Relaxed structures: Ni(001) on LiCl(001) (rock salt structure)

The metal film is strained to fit the substrate, and the learned potential PET-MAD placed it. DFT then relaxed the substrate's upper half and the film's two nearest planes, with the rest of the film rigid.

The substrate's slab alone (32 Cl and 32 Li atoms), relaxed in r2SCAN+rVV10:
64
Lattice="7.184 7.184 0 -7.184 7.184 0 0 0 26.3731" pbc="T T F"
Cl -1.797 5.385 5.5
Cl 1.795 5.385 5.5
Cl -5.389 8.977 5.5
Cl -1.797 8.977 5.5
Cl 1.795 8.977 5.5
Cl 5.387 8.977 5.5
Cl -1.797 12.569 5.5
Cl 1.795 12.569 5.5
Li -0.002 3.589 5.667
Li 3.59 3.589 5.667
Li -3.594 7.181 5.667
Li -0.002 7.181 5.667
Li 3.59 7.181 5.667
Li 7.182 7.181 5.667
Li -0.002 10.773 5.667
Li 3.59 10.773 5.667
Cl 0 0 8.105
Li -1.796 1.796 8.105
Li 1.796 1.796 8.105
Cl -3.592 3.592 8.105
Cl 0 3.592 8.105
Cl 3.592 3.592 8.105
Li -5.388 5.388 8.105
Li -1.796 5.388 8.105
Li 1.796 5.388 8.105
Li 5.388 5.388 8.105
Cl -3.592 7.184 8.105
Cl 0 7.184 8.105
Cl 3.592 7.184 8.105
Li -1.796 8.98 8.105
Li 1.796 8.98 8.105
Cl 0 10.776 8.105
Cl -1.796 1.799 10.639
Cl 1.796 1.795 10.638
Cl -5.384 5.386 10.643
Cl -1.798 5.386 10.64
Cl 1.796 5.388 10.636
Cl 5.393 5.392 10.638
Cl -1.793 8.981 10.634
Cl 1.803 8.984 10.64
Li 0.001 0.001 10.706
Li -3.589 3.593 10.664
Li -0.002 3.594 10.703
Li 3.594 3.593 10.711
Li -3.588 7.183 10.703
Li 0.003 7.185 10.702
Li 3.593 7.187 10.703
Li 0.006 10.775 10.704
Li 5.383 5.391 13.041
Li -5.378 8.983 13.043
Li -1.801 1.815 13.075
Li -5.379 5.38 13.067
Li -1.805 5.389 13.077
Li 1.79 5.386 13.058
Li -1.785 8.985 13.06
Li 1.812 8.982 13.076
Cl 0.003 0.003 13.239
Cl 0 3.593 13.239
Cl 3.595 3.598 13.222
Cl -3.588 7.188 13.235
Cl 0.003 7.185 13.238
Cl 3.594 7.181 13.237
Cl 0.005 10.775 13.236
Cl -3.588 3.593 13.298

The substrate's slab alone (32 Cl and 32 Li atoms), relaxed in r2SCAN+rVV10:
64
Lattice="7.184 7.184 0 -7.184 7.184 0 0 0 26.3731" pbc="T T F"
Cl -1.797 5.385 5.5
Cl 1.795 5.385 5.5
Cl -5.389 8.977 5.5
Cl -1.797 8.977 5.5
Cl 1.795 8.977 5.5
Cl 5.387 8.977 5.5
Cl -1.797 12.569 5.5
Cl 1.795 12.569 5.5
Li -0.002 3.589 5.667
Li 3.59 3.589 5.667
Li -3.594 7.181 5.667
Li -0.002 7.181 5.667
Li 3.59 7.181 5.667
Li 7.182 7.181 5.667
Li -0.002 10.773 5.667
Li 3.59 10.773 5.667
Cl 0 0 8.105
Li -1.796 1.796 8.105
Li 1.796 1.796 8.105
Cl -3.592 3.592 8.105
Cl 0 3.592 8.105
Cl 3.592 3.592 8.105
Li -5.388 5.388 8.105
Li -1.796 5.388 8.105
Li 1.796 5.388 8.105
Li 5.388 5.388 8.105
Cl -3.592 7.184 8.105
Cl 0 7.184 8.105
Cl 3.592 7.184 8.105
Li -1.796 8.98 8.105
Li 1.796 8.98 8.105
Cl 0 10.776 8.105
Cl 1.79 1.792 10.638
Cl -1.802 5.385 10.638
Cl 1.79 5.385 10.638
Cl 5.382 5.385 10.638
Cl -1.802 8.976 10.638
Cl 1.79 8.976 10.638
Cl 5.382 8.976 10.638
Cl 1.79 12.568 10.638
Li -0.006 3.588 10.696
Li 3.586 3.588 10.696
Li -3.598 7.18 10.696
Li -0.006 7.18 10.696
Li 3.586 7.18 10.696
Li 7.178 7.18 10.696
Li -0.006 10.772 10.696
Li 3.586 10.772 10.696
Li 1.792 1.793 13.073
Li -1.8 5.385 13.073
Li 1.792 5.385 13.073
Li 5.384 5.385 13.073
Li -1.8 8.977 13.073
Li 1.792 8.977 13.073
Li 5.384 8.977 13.073
Li 1.792 12.569 13.073
Cl -0.007 3.588 13.239
Cl 3.585 3.588 13.239
Cl -3.599 7.18 13.239
Cl -0.007 7.18 13.239
Cl 3.585 7.18 13.239
Cl 7.177 7.18 13.239
Cl -0.007 10.772 13.239
Cl 3.585 10.772 13.239

The strained film alone (68 Ni atoms), relaxed in r2SCAN+rVV10:
68
Lattice="7.184 7.184 0 -7.184 7.184 0 0 0 26.3731" pbc="T T F"
Ni -0.245 1.857 15.582
Ni -2.358 3.124 15.582
Ni 1.023 3.969 15.582
Ni 4.404 4.815 15.582
Ni -1.09 5.237 15.582
Ni 2.291 6.082 15.582
Ni -3.203 6.505 15.582
Ni 5.671 6.928 15.582
Ni 0.178 7.35 15.582
Ni -5.316 7.773 15.582
Ni 3.558 8.195 15.582
Ni -1.935 8.618 15.582
Ni 1.445 9.463 15.582
Ni -4.048 9.886 15.582
Ni -0.668 10.731 15.582
Ni 2.713 11.576 15.582
Ni 0.6 12.844 15.582
Ni 1.445 2.279 17.242
Ni -0.668 3.547 17.242
Ni 2.713 4.392 17.242
Ni -2.781 4.814 17.242
Ni 0.6 5.66 17.242
Ni -4.893 6.082 17.242
Ni 3.981 6.505 17.242
Ni -1.513 6.927 17.242
Ni -7.006 7.35 17.242
Ni 1.868 7.773 17.242
Ni -3.626 8.195 17.242
Ni 5.249 8.618 17.242
Ni -0.245 9.04 17.242
Ni 3.136 9.886 17.242
Ni -2.358 10.308 17.242
Ni 1.023 11.153 17.242
Ni -1.09 12.421 17.242
Ni -0.246 1.855 18.999
Ni -2.359 3.123 18.999
Ni 1.022 3.968 18.999
Ni 4.402 4.813 18.999
Ni -1.091 5.236 18.999
Ni 2.29 6.081 18.999
Ni -3.204 6.504 18.999
Ni 5.67 6.926 18.999
Ni 0.177 7.349 18.999
Ni -5.317 7.772 18.999
Ni 3.557 8.194 18.999
Ni -1.936 8.617 18.999
Ni 1.444 9.462 18.999
Ni -4.049 9.884 18.999
Ni -0.669 10.73 18.999
Ni 2.712 11.575 18.999
Ni 0.599 12.842 18.999
Ni 1.444 2.278 20.732
Ni -0.669 3.546 20.732
Ni 2.712 4.391 20.732
Ni -2.781 4.813 20.732
Ni 0.599 5.659 20.732
Ni -4.894 6.081 20.732
Ni 3.98 6.504 20.732
Ni -1.514 6.926 20.732
Ni -7.007 7.349 20.732
Ni 1.867 7.772 20.732
Ni -3.627 8.194 20.732
Ni 5.248 8.617 20.732
Ni -0.246 9.039 20.732
Ni 3.135 9.884 20.732
Ni -2.359 10.307 20.732
Ni 1.022 11.152 20.732
Ni -1.091 12.42 20.732
